Relaxed structures from a DFT study of an O vacancy holding one H in amorphous InGaZnO4 (cooled at 3 K/ps)

They can include metastable forms and reference structures, such as a clean host or a free molecule. Learned potentials proposed many of the starting structures, and made any amorphous part.

A periodic cell (Ga24HIn24O95Zn24, charge +1), relaxed in r2SCAN:
168
Lattice="12.8775 0 0 0 12.8775 0 0 0 12.8775" pbc="T T T"
Zn 6.393 3.158 0.311
O 8.351 8.973 0.435
O 5.357 1.558 0.534
O 5.284 4.689 0.521
O 10.026 1.102 0.611
O 11.115 7.251 0.629
O 10.681 10.78 0.566
O 1.236 10.237 0.843
Zn 11.775 0.591 0.926
Ga 7.651 7.254 0.896
Zn 9.163 12.191 0.925
In 3.255 4.84 1.111
O 5.937 8.315 1.146
Zn 10.233 8.929 1.102
O 9.878 4.475 1.212
In 3.37 11.259 1.16
O 0.629 1.335 1.44
H 7.389 5.789 1.401
Zn 12.4 10.783 1.474
O 5.522 11.597 1.459
In 2.143 8.312 1.582
In 8.93 2.528 1.723
O 3.537 6.781 1.763
In 6.989 10.139 1.759
Ga 6.034 0.47 1.856
O 1.379 4.315 1.858
Ga 10.456 6.089 1.883
O 7.801 0.722 2.215
Zn 6.126 5.034 2.439
O 9.142 7.38 2.377
O 7.12 3.399 2.531
O 8.681 11.057 2.501
Ga 0.901 2.732 2.625
O 3.56 9.492 2.679
O 11.828 12.378 2.748
O 0.712 7.505 2.756
O 11.582 9.483 2.824
O 2.542 12.085 2.831
Zn 0.506 5.614 3.014
In 4.913 7.851 3.016
O 4.23 4.301 3.1
Zn 0.854 12.848 3.075
O 11.463 5.521 3.291
O 5.232 1.125 3.384
Ga 4.147 2.539 3.572
O 2.344 2.141 3.686
O 9.742 2.579 3.701
O 6.528 6.512 3.652
In 10.414 10.917 3.727
O 12.354 2.713 3.8
O 6.59 9.174 3.76
Zn 8.018 12.578 3.818
Ga 12.805 8.649 3.897
Zn 11.084 1.1 4.042
In 8.319 7.848 4.192
Ga 10.761 4.117 4.276
In 2.945 10.784 4.351
In 7.738 3.282 4.52
Zn 3.37 5.314 4.621
O 6.468 11.816 4.646
O 1.478 5.455 4.698
O 1.146 9.818 4.719
O 9.725 12.625 4.709
O 9.086 4.832 4.868
O 4.289 7.045 4.871
O 0.817 0.322 5.012
O 9.379 9.554 4.996
Ga 6.131 10.165 5.276
Ga 2.379 1.297 5.433
In 5.57 0.556 5.543
O 4.234 2.259 5.493
O 6.186 4.463 5.53
Ga 6 6.345 5.53
O 7.523 1.531 5.649
O 12.504 7.884 5.57
O 3.462 12.607 5.577
Zn 12.732 2.599 5.812
O 4.305 9.963 5.763
O 11.618 4.161 5.924
Ga 0.991 6.673 5.907
O 7.754 7.072 6.024
O 11.326 1.231 6.203
O 11.791 10.663 6.172
Zn 3.892 8.133 6.526
Ga 0.497 9.446 6.51
In 9.304 0.834 6.6
Ga 4.915 3.617 6.572
O 3.573 4.82 6.582
Zn 8.717 5.392 6.628
Ga 10.011 10.266 6.588
In 12.637 12.539 6.655
O 1.521 2.344 6.762
O 2.006 7.941 6.904
O 6.904 9.848 6.917
O 5.383 7.082 7.243
O 1.434 11.028 7.237
Zn 1.997 4.162 7.405
Ga 11.74 5.02 7.498
O 0.591 5.691 7.461
Zn 7.946 8.326 7.516
In 3.477 11.656 7.468
O 9.439 11.812 7.496
O 5.62 12.559 7.517
O 10.191 5.946 7.798
O 5.645 2.667 7.926
O 9.712 9.046 7.886
O 9.124 2.498 8.003
O 7.507 4.793 8.098
Ga 6.206 10.916 8.245
O 0.043 8.951 8.357
Ga 7.371 3.016 8.589
Zn 1.096 7.322 8.641
O 0.165 0.251 8.687
O 3.184 0.436 8.701
O 4.5 10.378 8.796
O 11.944 3.796 8.88
In 6.076 6.105 8.862
Zn 1.706 1.59 9.021
In 5.171 1.012 9.226
In 0.613 11.012 9.181
Ga 10.235 3.241 9.276
O 2.259 3.659 9.29
O 7.816 7.341 9.264
Ga 9.359 6.226 9.435
In 11.099 8.948 9.447
Ga 9.291 11.419 9.351
O 7.432 11.308 9.493
O 11.487 11.085 9.603
O 7.104 1.792 9.935
O 9.801 0.073 10.197
O 9.253 4.571 10.195
O 5.211 4.844 10.208
O 0.997 6.363 10.267
In 11.801 0.722 10.392
O 10.53 7.216 10.445
Ga 3.668 3.868 10.524
In 0.567 4.121 10.577
O 9.505 9.961 10.602
O 1.97 10.491 10.567
Zn 3.898 10.82 10.632
O 0.706 1.969 10.838
O 4.203 2.167 10.826
O 10.517 2.399 10.905
O 5.046 12.433 10.906
In 8.053 8.608 11.125
Zn 6.722 11.459 11.336
In 8.563 1.229 11.412
Zn 2.612 6.619 11.393
O 12.389 9.151 11.362
O 6.217 9.578 11.357
O 4.431 7.185 11.476
Zn 11.197 10.855 11.614
In 12.288 7.001 11.801
O 2.643 4.644 11.899
O 12.037 4.902 11.867
Zn 5.777 5.799 11.881
O 7.479 6.748 11.957
Ga 1.254 9.552 11.962
Ga 4.351 0.836 12.073
In 10.07 4.152 12.091
O 12.454 12.558 12.11
Zn 1.225 0.845 12.401
Ga 5.012 8.65 12.377
O 1.479 7.751 12.533
O 3.632 9.85 12.488
O 7.809 12.465 12.456
O 8.173 2.962 12.573
O 2.894 0.01 12.748

A periodic cell (Ga24HIn24O95Zn24, charge +1), relaxed in HSE06:
168
Lattice="12.8775 0 0 0 12.8775 0 0 0 12.8775" pbc="T T T"
Zn 6.399 3.159 0.318
O 8.33 8.977 0.439
O 5.364 1.556 0.528
O 5.294 4.696 0.532
O 10.033 1.104 0.625
O 11.104 7.239 0.617
O 10.678 10.768 0.568
O 1.234 10.232 0.848
Zn 11.779 0.579 0.937
Ga 7.628 7.268 0.884
Zn 9.15 12.201 0.91
In 3.268 4.847 1.126
Zn 10.217 8.916 1.088
O 9.867 4.475 1.184
O 5.925 8.329 1.152
In 3.365 11.271 1.162
O 0.63 1.346 1.448
H 7.431 5.797 1.388
Zn 12.393 10.764 1.486
O 5.519 11.596 1.47
In 2.138 8.312 1.587
In 8.936 2.526 1.711
O 3.525 6.781 1.783
In 6.976 10.14 1.766
Ga 6.032 0.47 1.851
O 1.4 4.32 1.88
Ga 10.441 6.082 1.874
O 7.793 0.731 2.212
Zn 6.132 5.028 2.448
O 9.153 7.389 2.388
O 7.145 3.406 2.532
O 8.662 11.066 2.486
Ga 0.908 2.739 2.628
O 3.553 9.481 2.679
O 11.836 12.373 2.748
O 0.708 7.531 2.765
O 2.53 12.053 2.838
O 11.587 9.496 2.852
Zn 0.505 5.635 3.019
In 4.906 7.853 3.018
O 4.227 4.281 3.102
Zn 0.862 12.864 3.094
O 11.458 5.491 3.262
O 5.234 1.123 3.381
Ga 4.141 2.525 3.576
O 6.527 6.526 3.634
O 2.343 2.123 3.692
O 9.755 2.571 3.677
In 10.386 10.92 3.695
O 12.364 2.7 3.799
O 6.593 9.181 3.759
Zn 8.013 12.593 3.816
Ga 12.813 8.668 3.918
Zn 11.084 1.09 4.038
In 8.319 7.875 4.18
Ga 10.774 4.1 4.27
In 2.949 10.768 4.352
In 7.755 3.264 4.51
Zn 3.373 5.315 4.62
O 1.486 5.491 4.697
O 1.157 9.823 4.748
O 6.475 11.818 4.661
O 9.725 12.611 4.703
O 9.1 4.786 4.88
O 4.309 7.038 4.868
O 0.817 0.322 5.037
O 9.389 9.568 4.992
Ga 6.128 10.166 5.276
Ga 2.382 1.291 5.444
In 5.571 0.548 5.541
O 4.245 2.243 5.49
O 6.202 4.457 5.512
Ga 6.016 6.339 5.513
O 7.536 1.522 5.639
O 12.519 7.895 5.584
O 3.46 12.599 5.585
O 4.309 9.949 5.74
Zn 12.73 2.577 5.808
O 11.636 4.153 5.915
Ga 1.001 6.686 5.922
O 7.768 7.075 5.997
O 11.323 1.207 6.202
O 11.81 10.666 6.221
Zn 3.908 8.119 6.525
Ga 0.506 9.45 6.533
In 9.31 0.819 6.59
Ga 4.934 3.61 6.551
O 3.584 4.795 6.571
Zn 8.729 5.399 6.617
Ga 10.025 10.273 6.584
In 12.642 12.537 6.672
O 1.525 2.344 6.762
O 2.02 7.936 6.92
O 6.882 9.844 6.922
O 5.405 7.053 7.233
O 1.438 11.032 7.272
Zn 2.012 4.157 7.414
Ga 11.749 5.012 7.485
O 0.594 5.691 7.46
Zn 7.95 8.328 7.503
In 3.463 11.685 7.48
O 9.44 11.813 7.499
O 5.612 12.574 7.516
O 10.2 5.928 7.793
O 5.655 2.668 7.913
O 9.719 9.043 7.867
O 9.134 2.469 8.006
O 7.523 4.768 8.09
Ga 6.196 10.932 8.237
O 0.047 8.944 8.371
Ga 7.384 2.992 8.563
O 0.146 0.235 8.706
O 3.188 0.466 8.695
Zn 1.092 7.313 8.651
In 6.106 6.078 8.838
O 4.488 10.41 8.789
O 11.94 3.796 8.873
Zn 1.69 1.587 9.034
In 5.165 1.03 9.221
In 0.592 10.995 9.193
Ga 10.235 3.245 9.266
O 2.25 3.676 9.31
O 7.827 7.324 9.253
Ga 9.376 6.224 9.428
In 11.089 8.943 9.433
Ga 9.289 11.416 9.353
O 7.43 11.312 9.479
O 11.474 11.059 9.603
O 7.107 1.785 9.917
O 9.813 0.043 10.239
O 9.272 4.575 10.196
O 5.179 4.893 10.195
O 0.991 6.359 10.283
In 11.799 0.723 10.409
O 10.568 7.204 10.411
Ga 3.664 3.883 10.532
In 0.552 4.124 10.566
O 9.483 9.934 10.581
O 1.944 10.5 10.582
Zn 3.874 10.837 10.63
O 0.695 1.978 10.839
O 4.219 2.188 10.824
O 10.51 2.39 10.885
O 5.03 12.454 10.893
In 8.021 8.617 11.117
Zn 6.705 11.48 11.314
In 8.552 1.227 11.395
Zn 2.596 6.617 11.421
O 12.379 9.145 11.367
O 6.21 9.594 11.361
O 4.404 7.213 11.512
Zn 11.179 10.843 11.611
In 12.279 6.997 11.796
O 2.667 4.649 11.925
O 12.034 4.897 11.855
Zn 5.74 5.823 11.884
O 7.443 6.781 11.947
Ga 1.232 9.554 11.972
Ga 4.351 0.853 12.067
In 10.081 4.13 12.081
O 12.453 12.566 12.111
Zn 1.221 0.852 12.413
Ga 5.004 8.676 12.385
O 7.801 12.476 12.439
O 1.467 7.763 12.547
O 3.639 9.886 12.491
O 8.179 2.945 12.564
O 2.902 0.032 12.76
